Relaxed structures: Fddd Sc2Te3(001) on Ama2 Sr2SnS4(010)

3 cells of Sc2Te3(001) on 2 of Sr2SnS4(010), with [110] along [001]; the film is strained by +1.7% and −1.2% in the plane and +0.2% along its normal. The learned potential PET-MAD placed the film on the substrate, for up to three pairs of terminations. DFT then relaxed up to 6 Å on each side of the interface, with the rest of the substrate held and the rest of the film rigid, and the same atoms of each slab alone.

The interface (64 S, 48 Sc, 16 Sn, 32 Sr and 72 Te atoms), relaxed in r2SCAN+rVV10:
232
Lattice="7.2748 0 0 0 19.9885 0 0 0 57.6" pbc="T T F"
Sr 0.208 0.11 6.593
S 1.167 7.399 6.64
Sr 0.208 10.104 6.593
S 1.167 17.393 6.64
S 5.874 2.491 6.71
S 5.874 12.485 6.71
Sr 3.696 7.238 8.12
Sr 3.696 17.232 8.12
S 2.452 0.713 8.309
Sn 4.101 2.502 8.286
S 2.704 4.449 8.346
S 2.452 10.707 8.309
Sn 4.101 12.496 8.286
S 2.704 14.443 8.346
Sn 0.107 7.332 8.812
S 5.862 9.205 8.753
Sn 0.107 17.326 8.812
S 5.862 19.199 8.753
S 5.97 5.468 9.054
S 5.97 15.463 9.054
Sr 0.353 2.994 9.231
Sr 0.353 12.988 9.231
S 5.095 2.353 10.495
S 1.844 7.452 10.494
S 5.095 12.347 10.495
S 1.844 17.446 10.494
Sr 3.781 4.912 11.238
Sr 3.577 9.965 11.154
Sr 3.781 14.906 11.238
Sr 3.577 19.959 11.154
S 1.905 2.499 11.807
S 1.905 12.493 11.807
S 4.982 7.496 11.894
S 4.982 17.49 11.894
Sr 0.284 7.496 13.139
Sr 0.284 17.49 13.139
S 6.074 0.548 13.508
Sn 0.196 2.499 13.478
S 6.074 4.449 13.508
S 6.074 10.543 13.508
Sn 0.196 12.493 13.478
S 6.074 14.443 13.508
S 2.436 5.546 14.002
Sn 3.834 7.496 14.032
S 2.436 9.446 14.002
S 2.436 15.54 14.002
Sn 3.834 17.49 14.032
S 2.436 19.44 14.002
Sr 3.922 2.499 14.371
Sr 3.922 12.493 14.371
S 1.344 2.499 15.616
S 1.344 12.493 15.616
S 5.542 7.496 15.703
S 5.542 17.49 15.703
Sr 7.27 0 16.337
Sr 7.27 4.997 16.337
Sr 7.27 9.994 16.337
Sr 7.27 14.991 16.337
S 5.542 2.499 16.97
S 5.542 12.493 16.97
S 1.344 7.496 17.057
S 1.344 17.49 17.057
Sr 3.922 7.496 18.302
Sr 3.922 17.49 18.302
Sn 3.834 2.499 18.642
Sn 3.834 12.493 18.642
S 2.436 0.548 18.672
S 2.436 4.449 18.672
S 2.436 10.543 18.672
S 2.436 14.443 18.672
S 6.074 5.546 19.165
Sn 0.196 7.496 19.195
S 6.074 9.446 19.165
S 6.074 15.54 19.165
Sn 0.196 17.49 19.195
S 6.074 19.44 19.165
Sr 0.284 2.499 19.535
Sr 0.284 12.493 19.535
S 4.982 2.499 20.78
S 4.982 12.493 20.78
S 1.905 7.496 20.867
S 1.905 17.49 20.867
Sr 3.708 0.003 21.502
Sr 3.485 4.855 21.624
Sr 3.731 9.969 21.562
Sr 3.483 14.881 21.616
S 1.73 2.42 22.16
S 1.724 12.395 22.204
S 4.961 17.321 22.282
S 4.906 7.318 22.51
Sr 0.303 8.037 23.218
Sr 0.258 18.006 23.36
S 5.887 0.423 23.71
Sn 0.005 2.343 23.828
Sn 7.25 12.304 23.803
S 5.55 4.062 23.888
S 5.921 10.353 23.89
S 5.62 14.049 24.01
S 1.947 5.745 24.168
S 2.23 15.752 24.309
S 2.501 19.525 24.339
S 2.503 9.529 24.393
Sn 3.818 17.554 24.391
Sn 3.619 7.416 24.548
Sr 3.808 2.012 25.227
Sr 3.971 11.927 25.44
S 1.035 2.481 25.99
Sr 7.099 5.109 26.036
S 1.169 12.457 26.007
S 5.601 17.53 26.04
Sr 0.028 15.146 26.095
S 4.79 7.009 26.594
Te 3.397 0.263 28.26
Te 0.987 7.058 28.317
Te 5.532 3.658 28.357
Sc 3.519 5.693 28.384
Te 3.238 10.338 28.35
Sc 0.828 11.939 28.437
Te 5.64 13.563 28.352
Te 0.921 17.065 28.432
Sc 5.675 18.541 28.387
Te 2.129 3.719 30.195
Te 6.931 0.361 30.293
Sc 4.467 1.951 30.346
Sc 6.993 5.315 30.327
Te 2.045 13.687 30.323
Sc 2.089 8.692 30.383
Te 6.883 10.249 30.376
Sc 4.456 11.946 30.399
Sc 6.907 15.33 30.358
Te 4.475 16.921 30.377
Sc 2.095 18.743 30.376
Te 4.598 7.132 30.508
Te 5.714 3.666 32.386
Sc 3.295 5.297 32.372
Te 0.894 6.971 32.411
Sc 0.829 11.997 32.409
Te 5.707 13.653 32.422
Te 0.858 17.003 32.407
Sc 5.732 18.658 32.385
Te 3.326 0.347 32.457
Te 3.23 10.324 32.468
Te 6.928 0.318 34.466
Te 2.063 3.663 34.469
Sc 6.922 5.322 34.493
Te 4.504 6.981 34.466
Te 6.913 10.326 34.469
Sc 4.497 11.985 34.493
Te 2.079 13.644 34.466
Te 4.488 16.989 34.469
Sc 2.072 18.648 34.493
Te 3.299 0.353 36.522
Sc 0.86 1.988 36.534
Te 5.7 3.634 36.525
Sc 3.286 5.321 36.518
Te 0.875 7.016 36.522
Sc 5.709 8.651 36.534
Te 3.275 10.297 36.525
Sc 0.861 11.984 36.518
Te 5.724 13.679 36.522
Sc 3.284 15.314 36.534
Te 0.85 16.959 36.525
Sc 5.71 18.646 36.518
Te 6.937 0.32 38.584
Te 2.056 3.661 38.587
Sc 6.923 5.323 38.554
Te 4.513 6.983 38.584
Te 6.906 10.324 38.587
Sc 4.498 11.986 38.554
Te 2.088 13.646 38.584
Te 4.481 16.986 38.587
Sc 2.073 18.649 38.554
Te 3.27 0.33 40.655
Sc 0.86 1.991 40.686
Te 5.724 3.654 40.656
Te 0.845 6.993 40.655
Sc 5.71 8.654 40.686
Te 3.299 10.317 40.656
Te 5.695 13.656 40.655
Sc 3.285 15.316 40.686
Te 0.874 16.98 40.656
Te 6.913 0.304 42.717
Sc 4.499 1.99 42.723
Te 2.087 3.683 42.717
Sc 6.921 5.32 42.708
Te 4.488 6.967 42.717
Sc 2.075 8.653 42.723
Te 6.936 10.345 42.717
Sc 4.497 11.983 42.708
Te 2.063 13.63 42.717
Sc 6.924 15.316 42.723
Te 4.511 17.008 42.717
Sc 2.072 18.646 42.708
Sc 0.859 1.99 44.749
Sc 5.709 8.653 44.749
Sc 3.284 15.316 44.749
Te 3.277 0.329 44.772
Te 5.716 3.651 44.776
Te 0.853 6.992 44.772
Te 3.291 10.314 44.776
Te 5.702 13.655 44.772
Te 0.866 16.977 44.776
Sc 4.497 1.989 46.787
Sc 2.072 8.652 46.787
Sc 6.921 15.315 46.787
Te 6.905 0.347 46.856
Te 2.089 3.632 46.855
Te 4.48 7.01 46.856
Te 6.939 10.295 46.855
Te 2.055 13.672 46.856
Te 4.514 16.958 46.855
Te 3.229 0.214 48.771
Te 5.763 3.771 48.768
Te 0.804 6.877 48.771
Te 3.338 10.434 48.768
Te 5.654 13.54 48.771
Te 0.913 17.097 48.768
Sc 0.859 1.99 48.982
Sc 3.282 5.321 48.972
Sc 5.709 8.653 48.982
Sc 0.857 11.984 48.972
Sc 3.284 15.315 48.982
Sc 5.707 18.647 48.972
Sc 4.492 1.992 50.476
Sc 2.067 8.654 50.476
Sc 6.917 15.317 50.476
Te 6.765 0.423 51.024
Te 2.226 3.557 51.022
Te 4.34 7.085 51.024
Te 7.076 10.219 51.022
Te 1.915 13.748 51.024
Te 4.651 16.882 51.022

The strained slab of Fddd Sc2Te3(001) alone (48 Sc and 72 Te atoms), relaxed in r2SCAN+rVV10:
120
Lattice="7.2748 0 0 0 19.9885 0 0 0 35.84" pbc="T T F"
Te 3.441 0.215 6.52
Te 5.546 3.755 6.52
Te 1.015 6.878 6.52
Te 3.121 10.417 6.52
Te 5.865 13.541 6.52
Te 0.696 17.08 6.52
Sc 3.28 5.316 7.023
Sc 0.856 11.979 7.023
Sc 5.706 18.642 7.023
Sc 4.494 1.985 8.567
Sc 6.918 5.316 8.568
Sc 2.068 8.648 8.566
Sc 4.493 11.979 8.569
Sc 6.918 15.311 8.566
Sc 2.068 18.642 8.569
Te 2.018 3.545 8.749
Te 6.867 10.207 8.749
Te 4.442 16.87 8.749
Te 6.969 0.424 8.75
Te 4.544 7.087 8.75
Te 2.119 13.749 8.75
Te 3.295 0.298 10.682
Te 5.693 3.671 10.682
Te 0.87 6.961 10.682
Te 3.268 10.333 10.682
Te 5.72 13.624 10.682
Te 0.843 16.996 10.682
Sc 3.28 5.315 10.75
Sc 0.855 11.978 10.75
Sc 5.705 18.64 10.751
Te 6.926 0.311 12.766
Te 2.06 3.656 12.768
Sc 6.92 5.315 12.792
Te 4.501 6.974 12.766
Te 6.91 10.319 12.768
Sc 4.495 11.978 12.792
Te 2.076 13.637 12.766
Te 4.485 16.982 12.768
Sc 2.07 18.641 12.792
Te 3.297 0.346 14.822
Sc 0.857 1.981 14.834
Te 5.698 3.627 14.824
Sc 3.283 5.314 14.818
Te 0.872 7.009 14.822
Sc 5.707 8.644 14.834
Te 3.273 10.29 14.824
Sc 0.858 11.977 14.818
Te 5.722 13.672 14.822
Sc 3.282 15.307 14.834
Te 0.848 16.953 14.824
Sc 5.708 18.64 14.818
Te 6.935 0.313 16.884
Te 2.054 3.654 16.887
Sc 6.92 5.316 16.854
Te 4.51 6.976 16.884
Te 6.904 10.317 16.887
Sc 4.496 11.979 16.854
Te 2.085 13.639 16.884
Te 4.479 16.98 16.887
Sc 2.071 18.642 16.854
Te 3.267 0.323 18.954
Sc 0.857 1.984 18.986
Te 5.721 3.647 18.956
Te 0.842 6.986 18.954
Sc 5.707 8.647 18.986
Te 3.296 10.31 18.956
Te 5.692 13.649 18.954
Sc 3.282 15.31 18.986
Te 0.872 16.973 18.956
Te 6.91 0.298 21.017
Sc 4.497 1.984 21.023
Te 2.084 3.676 21.017
Sc 6.919 5.314 21.008
Te 4.485 6.96 21.017
Sc 2.072 8.647 21.023
Te 6.934 10.339 21.017
Sc 4.494 11.976 21.008
Te 2.06 13.623 21.017
Sc 6.922 15.309 21.023
Te 4.509 17.002 21.017
Sc 2.069 18.639 21.008
Sc 0.857 1.984 23.049
Sc 5.706 8.646 23.049
Sc 3.281 15.309 23.049
Te 3.275 0.323 23.072
Te 5.713 3.644 23.075
Te 0.85 6.986 23.072
Te 3.288 10.307 23.075
Te 5.7 13.649 23.072
Te 0.864 16.97 23.075
Sc 4.494 1.983 25.087
Sc 2.069 8.646 25.087
Sc 6.919 15.308 25.087
Te 6.902 0.34 25.156
Te 2.087 3.626 25.155
Te 4.478 7.003 25.156
Te 6.936 10.288 25.155
Te 2.053 13.666 25.156
Te 4.511 16.951 25.155
Te 3.227 0.208 27.07
Te 5.76 3.764 27.068
Te 0.802 6.87 27.07
Te 3.335 10.427 27.068
Te 5.652 13.533 27.07
Te 0.91 17.09 27.068
Sc 0.856 1.983 27.282
Sc 3.279 5.315 27.272
Sc 5.706 8.646 27.282
Sc 0.854 11.978 27.272
Sc 3.281 15.309 27.282
Sc 5.704 18.64 27.272
Sc 4.49 1.985 28.776
Sc 2.065 8.648 28.776
Sc 6.915 15.311 28.776
Te 6.762 0.416 29.324
Te 2.223 3.55 29.321
Te 4.337 7.079 29.324
Te 7.073 10.213 29.321
Te 1.912 13.742 29.324
Te 4.648 16.876 29.321
